Relaxed point defects in Al2NO2Li (Cmc21)

Each is one defect in a periodic cell, named by the atoms that it adds and removes. Nearby atoms may have rearranged, and its site needn't be the most stable one. Unless it was free, the lattice is the bulk crystal's, which may come from another functional.

One interstitial Li atom (Al52Li27N26O52, charge +1), relaxed in r2SCAN+rVV10:
157
Lattice="7.6122 -8.0641 -4.9137 7.6122 8.0641 -4.9137 12.1796 0 4.9137" pbc="T T T"
O 16.754 -0.991 -7.86
O 13.697 -0.992 -7.84
Al 12.181 -1.794 -7.354
Al 15.228 -1.775 -7.371
Li 13.7 0.901 -7.386
Li 16.749 0.9 -7.393
Al 12.171 3.582 -7.434
N 13.722 -4.514 -5.555
O 9.136 -1.917 -5.574
O 12.185 -1.922 -5.577
O 15.225 -1.886 -5.595
O 18.296 -1.88 -5.603
N 9.126 3.566 -5.556
N 12.168 3.554 -5.56
N 15.227 3.573 -5.554
N 10.654 -4.513 -5.549
O 10.65 1.005 -5.373
O 13.698 1.016 -5.393
O 16.747 1.014 -5.399
O 19.794 1.008 -5.396
O 22.837 0.992 -5.378
Al 9.135 -3.583 -4.964
Al 12.184 -3.595 -4.984
Al 15.217 -3.543 -4.981
Al 18.288 -3.536 -4.982
Al 10.653 4.497 -4.993
Al 13.688 4.471 -4.981
Al 7.622 -6.268 -4.9
Al 10.664 -6.274 -4.909
Li 10.66 -0.894 -4.926
Li 13.704 -0.877 -4.947
Li 16.758 -0.877 -4.942
Li 19.817 -0.882 -4.936
Li 22.837 -0.896 -4.899
Al 9.13 1.808 -4.904
Al 12.175 1.801 -4.907
Al 15.225 1.803 -4.916
Al 18.27 1.799 -4.914
Al 21.313 1.792 -4.895
Li 9.115 7.171 -4.95
O 13.711 -6.153 -3.134
O 7.615 -6.145 -3.127
O 10.66 -6.149 -3.133
N 6.083 -3.566 -3.113
N 12.184 -3.569 -3.11
N 15.233 -3.571 -3.108
N 18.273 -3.564 -3.107
N 9.135 -3.546 -3.082
N 21.319 -3.549 -3.102
O 6.094 1.916 -3.129
O 9.135 1.945 -3.12
O 12.18 1.93 -3.129
O 15.222 1.905 -3.139
O 18.275 1.903 -3.137
O 21.31 1.921 -3.122
O 24.352 1.914 -3.123
N 7.6 4.533 -3.115
N 10.673 4.536 -3.118
N 13.717 4.521 -3.105
N 16.746 4.48 -3.084
N 19.777 4.515 -3.105
O 13.721 -1.008 -2.955
O 12.206 7.077 -2.954
O 7.6 -1.005 -2.902
O 10.668 -1.004 -2.901
O 16.758 -1.007 -2.943
O 19.797 -1.008 -2.933
O 22.837 -1.001 -2.917
Al 9.138 3.635 -2.561
Li 12.18 -7.162 -2.479
Al 7.608 -4.479 -2.516
Al 10.659 -4.485 -2.517
Al 13.705 -4.486 -2.52
Al 16.754 -4.503 -2.532
Al 19.802 -4.477 -2.518
Al 6.055 -1.809 -2.488
Al 12.208 -1.813 -2.485
Al 15.24 -1.805 -2.465
Al 18.274 -1.801 -2.454
Li 4.564 0.895 -2.487
Li 7.614 0.903 -2.508
Li 10.66 0.907 -2.504
Li 13.701 0.888 -2.49
Li 16.747 0.887 -2.485
Li 19.794 0.886 -2.471
Li 22.831 0.894 -2.462
Al 6.096 3.584 -2.518
Al 12.185 3.6 -2.526
Al 15.216 3.559 -2.514
Al 18.274 3.559 -2.514
Al 21.308 3.591 -2.519
Al 10.673 6.293 -2.467
Al 13.726 6.283 -2.473
Li 15.169 -7.129 -2.403
Al 9.134 -1.79 -2.441
Al 21.316 -1.796 -2.437
Al 16.746 6.177 -2.368
N 16.751 -4.532 -0.659
O 3.02 -1.904 -0.699
O 6.027 -1.94 -0.711
O 12.238 -1.946 -0.708
O 15.238 -1.926 -0.691
O 18.272 -1.924 -0.677
N 9.142 3.647 -0.684
O 13.73 6.154 -0.699
O 19.756 6.162 -0.707
N 10.653 -4.496 -0.64
N 13.712 -4.523 -0.645
N 19.798 -4.513 -0.642
O 9.136 -1.861 -0.633
N 18.266 3.549 -0.639
N 12.174 3.563 -0.647
N 15.222 3.55 -0.638
O 16.744 6.128 -0.621
O 18.274 -7.065 -0.466
O 1.527 1.001 -0.479
O 4.582 1.003 -0.482
O 10.62 0.996 -0.454
O 13.69 0.999 -0.485
O 16.743 1.001 -0.481
O 19.792 1 -0.463
O 7.66 0.99 -0.449
Li 7.465 -0.934 -0.225
Li 10.802 -0.936 -0.226
Al 12.193 -3.6 -0.068
Al 15.233 -3.59 -0.074
Al 18.269 -3.594 -0.074
Al 9.139 1.936 -0.092
Al 13.706 4.489 -0.066
Al 19.78 4.498 -0.076
Al 16.748 -6.276 0.021
Al 9.135 -3.569 -0.048
Li 4.535 -0.892 -0.041
Li 13.729 -0.898 -0.042
Li 16.746 -0.895 -0.041
Li 19.791 -0.898 -0.014
Al 6.101 1.794 0.007
Al 12.177 1.803 0.002
Al 15.217 1.789 0.003
Al 18.266 1.791 0.008
Al 16.745 4.452 -0.028
Li 18.263 7.175 0.007
Li 9.134 -0.113 0.956
O 9.139 1.876 1.715
N 15.217 -3.556 1.803
O 12.181 1.92 1.776
O 15.219 1.913 1.778
N 16.745 4.504 1.838
O 7.684 -0.989 1.947
O 10.583 -0.989 1.943
O 13.675 -0.996 1.954
O 16.724 -0.998 1.953
Al 12.153 -1.783 2.434
Al 15.202 -1.792 2.439
Li 13.704 0.896 2.434
Al 15.22 3.575 2.404
Li 10.722 0.94 2.502

Al in place of one Li atom (Al53Li25N26O52, charge +2), relaxed in r2SCAN+rVV10:
156
Lattice="7.6122 -8.0641 -4.9137 7.6122 8.0641 -4.9137 12.1796 0 4.9137" pbc="T T T"
O 13.703 -1.01 -7.86
O 16.752 -1.008 -7.861
Al 12.182 -1.796 -7.375
Al 15.228 -1.783 -7.375
Li 13.715 0.892 -7.398
Li 16.753 0.894 -7.392
Al 12.188 3.592 -7.436
N 10.66 -4.509 -5.557
N 13.707 -4.509 -5.568
O 9.14 -1.912 -5.588
O 12.189 -1.922 -5.6
O 15.228 -1.92 -5.603
O 18.268 -1.918 -5.596
N 12.19 3.57 -5.561
N 15.227 3.566 -5.557
N 9.138 3.559 -5.541
O 10.667 1.005 -5.377
O 13.711 1.006 -5.399
O 16.752 1.007 -5.39
O 19.794 1.006 -5.373
O 22.836 1.003 -5.366
Al 9.135 -3.584 -4.985
Al 12.174 -3.576 -4.973
Al 15.225 -3.568 -4.966
Al 18.277 -3.573 -4.971
Li 10.677 -0.902 -4.954
Al 9.153 1.801 -4.985
Al 10.671 4.496 -4.986
Al 13.71 4.49 -4.97
Al 7.612 -6.269 -4.914
Al 10.646 -6.268 -4.911
Li 13.709 -0.889 -4.945
Li 16.747 -0.887 -4.94
Li 19.789 -0.892 -4.929
Li 22.835 -0.892 -4.926
Al 12.201 1.808 -4.923
Al 15.231 1.801 -4.914
Al 18.269 1.801 -4.899
Al 21.315 1.795 -4.883
Li 9.135 7.178 -4.944
O 13.734 -6.16 -3.153
O 7.621 -6.141 -3.138
O 10.667 -6.144 -3.138
N 12.182 -3.562 -3.1
N 15.219 -3.56 -3.099
N 18.257 -3.566 -3.099
N 21.309 -3.558 -3.098
N 6.109 -3.529 -3.104
N 9.127 -3.535 -3.103
O 6.205 1.848 -3.107
O 9.024 1.848 -3.108
O 12.167 1.929 -3.145
O 15.221 1.925 -3.138
O 18.267 1.921 -3.114
O 21.317 1.918 -3.101
O 24.375 1.927 -3.123
N 7.614 4.5 -3.106
N 10.661 4.501 -3.108
N 13.705 4.524 -3.099
N 16.746 4.523 -3.093
N 19.794 4.516 -3.09
O 4.568 -0.982 -2.94
O 10.663 -0.991 -2.941
O 13.702 -1.001 -2.945
O 16.742 -1.003 -2.937
O 19.787 -1.005 -2.916
O 22.839 -1.008 -2.931
O 7.616 -0.829 -2.869
O 12.182 7.066 -2.94
Li 12.182 -7.17 -2.459
Al 7.616 -4.484 -2.516
Al 10.658 -4.484 -2.513
Al 13.704 -4.488 -2.506
Al 16.736 -4.488 -2.512
Al 19.785 -4.487 -2.521
Al 12.194 -1.801 -2.456
Al 15.221 -1.795 -2.455
Al 18.258 -1.803 -2.46
Al 21.316 -1.801 -2.459
Li 4.478 0.871 -2.468
Al 7.615 0.927 -2.504
Li 10.746 0.869 -2.476
Li 13.706 0.897 -2.494
Li 16.73 0.891 -2.497
Li 19.788 0.887 -2.507
Li 22.858 0.89 -2.491
Al 6.084 3.63 -2.514
Al 9.144 3.632 -2.515
Al 12.193 3.59 -2.518
Al 15.223 3.588 -2.521
Al 18.267 3.595 -2.522
Al 21.319 3.595 -2.52
Al 10.661 6.276 -2.455
Li 15.221 -7.175 -2.42
Al 6.048 -1.806 -2.442
Al 9.182 -1.811 -2.44
Al 13.703 6.279 -2.443
Al 16.747 6.281 -2.446
O 3.051 -1.907 -0.685
O 6.107 -1.896 -0.681
O 9.12 -1.9 -0.679
O 12.171 -1.918 -0.682
O 15.219 -1.92 -0.68
O 18.265 -1.914 -0.676
O 7.611 1.046 -0.691
N 9.132 3.556 -0.656
O 13.702 6.153 -0.671
O 16.745 6.154 -0.673
O 19.792 6.155 -0.68
N 10.653 -4.502 -0.637
N 13.7 -4.516 -0.633
N 16.746 -4.513 -0.64
N 19.793 -4.507 -0.645
N 12.176 3.555 -0.646
N 15.219 3.556 -0.645
N 18.268 3.556 -0.629
O 18.267 -7.058 -0.48
O 1.522 1.004 -0.488
O 4.569 1.004 -0.503
O 10.65 1.002 -0.508
O 13.695 0.999 -0.49
O 16.742 1 -0.464
O 19.793 0.987 -0.43
Al 9.134 -3.579 -0.052
Al 12.18 -3.581 -0.057
Al 15.224 -3.583 -0.062
Al 18.27 -3.586 -0.073
Li 19.791 -0.919 -0.148
Al 18.253 1.8 -0.069
Al 13.698 4.486 -0.061
Al 16.732 4.49 -0.071
Al 19.791 4.498 -0.072
Al 16.751 -6.269 0.017
Li 4.558 -0.892 -0.01
Li 7.614 -0.944 0.027
Li 10.669 -0.897 -0.01
Li 13.697 -0.896 -0.03
Li 16.73 -0.904 -0.039
Al 6.045 1.827 0.01
Al 9.177 1.827 0.007
Al 12.183 1.796 -0.002
Al 15.207 1.799 -0.007
Li 18.268 7.179 -0.028
N 15.232 -3.547 1.817
O 9.094 1.903 1.757
O 12.162 1.914 1.77
O 15.234 1.919 1.771
N 16.746 4.491 1.807
O 7.611 -0.981 1.972
O 10.653 -0.992 1.975
O 13.699 -0.992 1.97
Li 10.648 0.895 2.443
Li 13.688 0.899 2.427
Al 15.212 3.581 2.395
Al 12.177 -1.781 2.457
Al 15.213 -1.787 2.452

O in place of one N atom (Al52Li26N25O53, charge +1), loosely relaxed in r2SCAN+rVV10:
156
Lattice="7.6122 -8.0641 -4.9137 7.6122 8.0641 -4.9137 12.1796 0 4.9137" pbc="T T T"
O 13.702 -1.002 -7.851
O 16.751 -1.003 -7.852
Al 12.178 -1.793 -7.367
Al 15.226 -1.794 -7.37
Li 13.684 0.883 -7.415
Li 16.761 0.885 -7.415
Al 12.169 3.579 -7.438
N 13.702 -4.501 -5.555
O 9.132 -1.912 -5.583
O 12.177 -1.909 -5.59
O 15.225 -1.907 -5.592
O 18.275 -1.913 -5.592
N 9.138 3.557 -5.559
N 12.197 3.554 -5.558
O 15.223 3.562 -5.57
N 10.657 -4.504 -5.548
O 10.656 1.006 -5.395
O 13.707 1.035 -5.419
O 16.741 1.036 -5.421
O 19.792 1.004 -5.399
O 22.836 1.004 -5.395
Al 9.14 -3.575 -4.976
Al 12.182 -3.574 -4.973
Al 15.225 -3.574 -4.975
Al 18.27 -3.577 -4.971
Al 10.652 4.482 -4.974
Al 13.652 4.515 -4.958
Al 7.612 -6.275 -4.901
Al 10.661 -6.268 -4.912
Li 10.655 -0.889 -4.939
Li 13.698 -0.893 -4.945
Li 16.754 -0.894 -4.947
Li 19.797 -0.894 -4.934
Li 22.837 -0.892 -4.935
Al 15.224 1.748 -4.909
Al 9.131 1.798 -4.908
Al 12.169 1.795 -4.909
Al 18.279 1.796 -4.913
Al 21.315 1.798 -4.911
Li 9.139 7.168 -4.94
O 15.224 1.948 -3.169
O 7.611 -6.145 -3.104
O 10.659 -6.145 -3.135
O 13.702 -6.14 -3.133
O 16.749 -6.14 -3.131
N 6.091 -3.555 -3.082
N 9.13 -3.553 -3.08
N 18.272 -3.552 -3.093
N 21.309 -3.553 -3.086
N 12.177 -3.548 -3.096
N 15.226 -3.548 -3.098
O 6.088 1.922 -3.134
O 9.138 1.921 -3.133
O 12.187 1.917 -3.137
O 18.262 1.916 -3.141
O 21.312 1.919 -3.136
O 24.357 1.918 -3.136
N 7.615 4.511 -3.099
N 10.666 4.508 -3.099
N 13.716 4.504 -3.111
N 16.733 4.505 -3.112
N 19.784 4.51 -3.102
O 4.566 -0.999 -2.935
O 7.609 -0.993 -2.947
O 10.653 -0.996 -2.934
O 13.7 -0.99 -2.941
O 16.746 -0.992 -2.942
O 19.791 -1 -2.932
O 22.835 -1.001 -2.936
O 12.187 7.058 -2.944
Al 7.611 -4.471 -2.589
Li 12.185 -7.17 -2.488
Li 15.225 -7.16 -2.481
Al 10.665 -4.483 -2.525
Al 13.703 -4.475 -2.521
Al 16.747 -4.476 -2.516
Al 19.789 -4.481 -2.503
Al 6.09 -1.781 -2.466
Al 9.13 -1.779 -2.466
Al 12.179 -1.788 -2.455
Al 15.223 -1.789 -2.456
Al 18.267 -1.791 -2.453
Li 4.568 0.9 -2.479
Li 7.612 0.906 -2.48
Li 10.657 0.901 -2.475
Li 13.701 0.899 -2.47
Li 16.747 0.897 -2.473
Li 19.792 0.895 -2.48
Li 22.831 0.893 -2.485
Al 6.092 3.586 -2.517
Al 9.137 3.585 -2.517
Al 12.18 3.578 -2.511
Al 15.225 3.588 -2.492
Al 18.27 3.577 -2.517
Al 21.31 3.583 -2.522
Al 10.662 6.269 -2.455
Al 13.707 6.276 -2.451
Al 16.744 6.276 -2.452
Al 21.314 -1.791 -2.448
O 3.058 -1.919 -0.676
O 6.121 -1.924 -0.687
O 9.101 -1.921 -0.687
O 12.167 -1.914 -0.678
O 15.22 -1.912 -0.68
O 18.265 -1.913 -0.674
O 13.706 6.144 -0.681
O 16.746 6.144 -0.682
O 19.793 6.148 -0.679
N 10.639 -4.507 -0.645
N 13.698 -4.507 -0.644
N 16.744 -4.505 -0.636
N 19.791 -4.508 -0.616
N 9.136 3.564 -0.641
N 12.185 3.56 -0.638
N 15.224 3.557 -0.633
N 18.266 3.56 -0.645
O 18.271 -7.06 -0.469
O 1.52 1.005 -0.468
O 4.57 1.005 -0.48
O 7.613 1.01 -0.479
O 10.657 1.009 -0.475
O 13.704 1.007 -0.477
O 16.743 1.007 -0.481
O 19.79 1.008 -0.481
Al 12.183 -3.578 -0.064
Al 15.219 -3.575 -0.064
Al 18.26 -3.576 -0.065
Al 19.793 4.483 -0.061
Al 16.744 -6.268 0.001
Al 9.182 -3.547 -0.046
Li 4.572 -0.885 -0.029
Li 7.61 -0.87 -0.013
Li 10.651 -0.882 -0.027
Li 13.697 -0.891 -0.022
Li 16.741 -0.889 -0.026
Li 19.788 -0.885 -0.033
Al 6.091 1.805 0.004
Al 9.135 1.806 0.007
Al 12.181 1.798 0.011
Al 15.224 1.795 0.018
Al 18.267 1.799 0.005
Al 13.703 4.486 -0.045
Al 16.748 4.485 -0.049
Li 18.269 7.168 -0.024
N 15.224 -3.554 1.815
O 12.18 1.922 1.787
O 15.223 1.919 1.789
N 16.746 4.511 1.822
O 7.613 -0.997 1.977
O 10.653 -1.004 1.974
O 13.701 -1.001 1.98
Li 10.657 0.898 2.435
Li 13.7 0.895 2.44
Al 15.223 3.586 2.401
Al 12.179 -1.794 2.46
Al 15.223 -1.794 2.46

N in place of one O atom (Al52Li26N27O51, charge -1), loosely relaxed in r2SCAN+rVV10:
156
Lattice="7.6122 -8.0641 -4.9137 7.6122 8.0641 -4.9137 12.1796 0 4.9137" pbc="T T T"
O 13.705 -1.012 -7.858
O 16.743 -1.014 -7.855
Al 12.18 -1.804 -7.377
Al 15.223 -1.814 -7.368
Li 13.693 0.888 -7.412
Li 16.734 0.885 -7.403
Al 12.177 3.574 -7.448
N 10.642 -4.501 -5.557
N 13.68 -4.498 -5.556
O 9.133 -1.914 -5.611
O 12.164 -1.911 -5.6
O 15.221 -1.93 -5.594
O 18.277 -1.918 -5.599
N 12.175 3.536 -5.57
N 15.221 3.534 -5.564
N 9.136 3.552 -5.582
O 10.654 0.992 -5.425
O 13.696 0.99 -5.405
O 16.745 0.99 -5.401
O 19.79 0.994 -5.407
O 22.835 1.004 -5.436
Al 9.127 -3.573 -4.978
Al 12.173 -3.58 -4.98
Al 15.224 -3.611 -4.985
Al 18.274 -3.587 -4.981
Li 16.746 -0.91 -4.951
Li 19.795 -0.899 -4.952
Li 22.842 -0.894 -4.973
Al 21.317 1.797 -4.95
Al 10.657 4.471 -4.985
Al 13.697 4.46 -4.982
Al 10.645 -6.261 -4.908
Li 10.647 -0.894 -4.941
Li 13.697 -0.909 -4.947
Al 9.135 1.792 -4.936
Al 12.171 1.78 -4.92
Al 15.22 1.778 -4.919
Al 18.27 1.786 -4.926
Li 9.14 7.167 -4.943
O 6.078 1.919 -3.171
O 9.149 1.918 -3.174
O 21.318 1.915 -3.168
O 24.354 1.913 -3.164
O 7.602 -6.15 -3.142
O 10.629 -6.146 -3.132
O 13.644 -6.134 -3.12
N 6.084 -3.56 -3.108
N 9.13 -3.557 -3.104
N 15.222 -3.555 -3.105
N 21.32 -3.56 -3.104
N 12.165 -3.54 -3.103
N 18.28 -3.546 -3.104
O 12.175 1.903 -3.145
O 15.221 1.906 -3.143
O 18.27 1.908 -3.15
N 7.614 4.494 -3.105
N 10.657 4.498 -3.109
N 13.696 4.488 -3.105
N 16.747 4.491 -3.105
N 19.793 4.506 -3.112
O 7.607 -1.034 -2.995
O 19.797 -1.002 -2.951
O 22.841 -1.007 -2.961
O 4.569 -1.003 -2.943
O 10.645 -0.998 -2.942
O 13.695 -1.002 -2.942
O 16.746 -1.004 -2.95
O 12.177 7.047 -2.942
Li 15.222 -7.172 -2.625
Li 12.163 -7.176 -2.501
Al 7.608 -4.483 -2.527
Al 10.652 -4.481 -2.524
Al 13.69 -4.478 -2.535
Al 16.753 -4.479 -2.534
Al 19.794 -4.48 -2.522
Al 6.096 -1.794 -2.456
Al 9.12 -1.791 -2.455
Al 12.167 -1.787 -2.455
Al 15.221 -1.797 -2.467
Al 18.272 -1.791 -2.466
Al 21.319 -1.797 -2.472
Li 4.591 0.896 -2.457
Li 10.632 0.896 -2.455
Li 13.697 0.89 -2.48
Li 16.747 0.888 -2.495
Li 19.799 0.893 -2.508
Li 22.836 0.89 -2.51
Al 6.092 3.562 -2.509
Al 9.134 3.56 -2.511
Al 12.173 3.566 -2.521
Al 15.223 3.571 -2.524
Al 18.274 3.573 -2.533
Al 21.316 3.577 -2.542
Al 13.697 6.25 -2.458
Al 10.655 6.255 -2.461
Al 16.753 6.251 -2.456
Li 7.612 0.882 -2.442
N 13.699 -4.497 -0.654
N 16.746 -4.499 -0.653
O 6.079 -1.955 -0.69
O 9.14 -1.952 -0.689
O 3.05 -1.925 -0.682
O 12.172 -1.912 -0.679
O 15.223 -1.911 -0.689
O 18.265 -1.913 -0.691
N 18.275 3.551 -0.662
O 13.7 6.138 -0.68
O 16.762 6.135 -0.678
O 19.799 6.137 -0.683
N 10.655 -4.519 -0.648
N 19.788 -4.505 -0.646
N 15.232 3.549 -0.648
N 9.153 3.564 -0.644
N 12.192 3.555 -0.645
O 18.269 -7.065 -0.49
N 7.611 0.921 -0.501
O 1.511 1.003 -0.481
O 4.528 1.01 -0.475
O 10.694 1.008 -0.475
O 13.715 1.003 -0.481
O 16.751 0.998 -0.502
O 19.794 1 -0.515
Al 9.13 -3.601 -0.067
Al 12.174 -3.581 -0.074
Al 15.223 -3.578 -0.075
Al 18.267 -3.576 -0.068
Al 13.71 4.476 -0.065
Al 16.756 4.471 -0.064
Al 19.796 4.469 -0.067
Al 16.74 -6.267 -0.032
Al 19.784 -6.266 -0.005
Li 4.593 -0.879 -0.036
Li 7.608 -0.909 -0.02
Li 10.625 -0.876 -0.033
Li 13.698 -0.893 -0.029
Li 16.748 -0.892 -0.028
Li 19.79 -0.893 -0.045
Al 6.12 1.752 -0.01
Al 9.102 1.751 -0.01
Al 12.191 1.798 0.007
Al 15.236 1.79 0.001
Al 18.275 1.791 -0.018
Li 18.277 7.166 -0.032
N 15.226 -3.555 1.802
O 9.19 1.93 1.794
O 12.207 1.919 1.784
O 15.236 1.914 1.775
N 16.751 4.502 1.809
O 7.613 -1.048 2.005
O 10.66 -1.013 1.978
O 13.706 -1.007 1.975
Li 10.671 0.892 2.417
Li 13.717 0.891 2.434
Al 15.23 3.578 2.396
Al 12.183 -1.802 2.455
Al 15.231 -1.799 2.457

One Li vacancy (Al52Li25N26O52, charge -1), loosely relaxed in r2SCAN+rVV10:
155
Lattice="7.6122 -8.0641 -4.9137 7.6122 8.0641 -4.9137 12.1796 0 4.9137" pbc="T T T"
O 13.703 -0.996 -7.851
O 16.744 -0.998 -7.849
Al 12.177 -1.788 -7.37
Al 15.223 -1.798 -7.368
Li 13.695 0.899 -7.4
Li 16.741 0.898 -7.401
Al 12.172 3.575 -7.433
N 10.653 -4.507 -5.557
N 13.701 -4.506 -5.554
O 9.136 -1.916 -5.603
O 12.177 -1.912 -5.593
O 15.223 -1.918 -5.591
O 18.269 -1.915 -5.592
N 12.174 3.549 -5.555
N 9.13 3.552 -5.569
N 15.221 3.553 -5.56
O 10.652 6.14 -5.589
O 10.652 0.996 -5.412
O 13.696 1.003 -5.398
O 16.743 1.003 -5.401
O 19.79 1.001 -5.406
O 22.838 1.004 -5.418
Al 9.133 -3.574 -4.97
Al 12.179 -3.581 -4.98
Al 15.225 -3.588 -4.978
Al 18.27 -3.584 -4.979
Li 22.838 -0.894 -4.953
Al 10.648 4.472 -4.971
Al 13.697 4.481 -4.979
Al 7.611 -6.263 -4.91
Al 10.657 -6.267 -4.912
Li 7.613 -0.874 -4.903
Li 10.65 -0.891 -4.935
Li 13.7 -0.894 -4.94
Li 16.745 -0.895 -4.943
Li 19.793 -0.894 -4.945
Al 9.125 1.786 -4.89
Al 12.167 1.788 -4.909
Al 15.22 1.795 -4.916
Al 18.269 1.794 -4.921
Al 21.315 1.797 -4.932
Li 9.133 7.168 -4.938
O 21.314 1.916 -3.157
O 5.996 1.957 -3.158
O 9.228 1.956 -3.158
O 7.607 -6.143 -3.135
O 10.651 -6.148 -3.135
O 13.675 -6.136 -3.127
N 6.075 -3.565 -3.096
N 9.144 -3.563 -3.098
N 15.227 -3.551 -3.1
N 21.318 -3.555 -3.1
N 12.18 -3.549 -3.103
N 18.275 -3.548 -3.103
O 12.191 1.908 -3.134
O 15.227 1.914 -3.14
O 18.269 1.915 -3.148
O 24.349 1.912 -3.147
N 7.612 4.511 -3.098
N 10.658 4.519 -3.096
N 13.699 4.501 -3.1
N 16.748 4.503 -3.105
N 19.791 4.507 -3.107
O 7.608 -1.098 -2.996
O 4.558 -1.01 -2.938
O 10.66 -1.007 -2.94
O 13.704 -1.002 -2.938
O 16.749 -1 -2.944
O 19.794 -1 -2.949
O 22.835 -0.996 -2.948
O 12.18 7.063 -2.935
Li 12.175 -7.169 -2.492
Li 15.226 -7.165 -2.533
Al 7.61 -4.472 -2.524
Al 10.66 -4.482 -2.522
Al 13.7 -4.477 -2.524
Al 16.753 -4.477 -2.521
Al 19.794 -4.478 -2.52
Al 6.099 -1.783 -2.46
Al 9.12 -1.782 -2.463
Al 12.177 -1.793 -2.456
Al 15.228 -1.793 -2.456
Al 18.274 -1.791 -2.458
Al 21.315 -1.792 -2.461
Li 4.602 0.893 -2.479
Li 10.622 0.894 -2.473
Li 13.705 0.893 -2.479
Li 16.752 0.896 -2.482
Li 19.793 0.898 -2.485
Li 22.827 0.896 -2.485
Al 6.09 3.569 -2.52
Al 9.131 3.567 -2.519
Al 12.172 3.575 -2.523
Al 15.225 3.579 -2.522
Al 18.271 3.576 -2.522
Al 21.312 3.575 -2.524
Al 10.656 6.27 -2.455
Al 13.702 6.263 -2.46
Al 16.747 6.261 -2.456
O 6.079 -1.922 -0.68
O 9.143 -1.921 -0.683
O 12.183 -1.914 -0.679
O 15.227 -1.914 -0.68
O 18.268 -1.914 -0.686
N 18.271 3.554 -0.654
O 13.7 6.143 -0.682
O 16.75 6.141 -0.68
O 19.791 6.141 -0.677
N 10.657 -4.51 -0.645
N 13.703 -4.502 -0.647
N 16.751 -4.502 -0.645
N 19.792 -4.505 -0.643
N 9.137 3.557 -0.64
N 12.183 3.554 -0.644
N 15.226 3.554 -0.645
O 18.271 -7.061 -0.483
O 1.519 1.004 -0.479
O 4.561 1 -0.47
O 10.666 1.001 -0.469
O 13.709 1.004 -0.479
O 16.75 0.998 -0.496
O 19.791 1.012 -0.511
O 7.613 0.978 -0.322
Al 9.132 -3.581 -0.069
Al 12.179 -3.581 -0.068
Al 15.226 -3.581 -0.065
Al 18.271 -3.573 -0.055
Li 7.611 -0.882 -0.055
Al 13.705 4.48 -0.062
Al 16.754 4.475 -0.057
Al 19.791 4.47 -0.061
Al 16.745 -6.265 -0.011
Li 4.567 -0.895 -0.029
Li 10.653 -0.893 -0.029
Li 13.704 -0.892 -0.024
Li 16.753 -0.89 -0.021
Al 6.098 1.786 -0.003
Al 9.128 1.786 -0.001
Al 12.184 1.795 0.003
Al 15.237 1.793 0.006
Al 18.279 1.788 0.025
Li 18.27 7.168 -0.027
N 15.219 -3.557 1.81
O 9.167 1.928 1.788
O 12.189 1.92 1.781
O 15.215 1.914 1.78
N 16.745 4.524 1.818
O 7.613 -1.019 1.98
O 10.658 -1.007 1.978
O 13.699 -1.007 1.978
Li 10.665 0.894 2.427
Li 13.706 0.891 2.433
Al 15.232 3.581 2.392
Al 12.178 -1.802 2.461
Al 15.224 -1.801 2.463
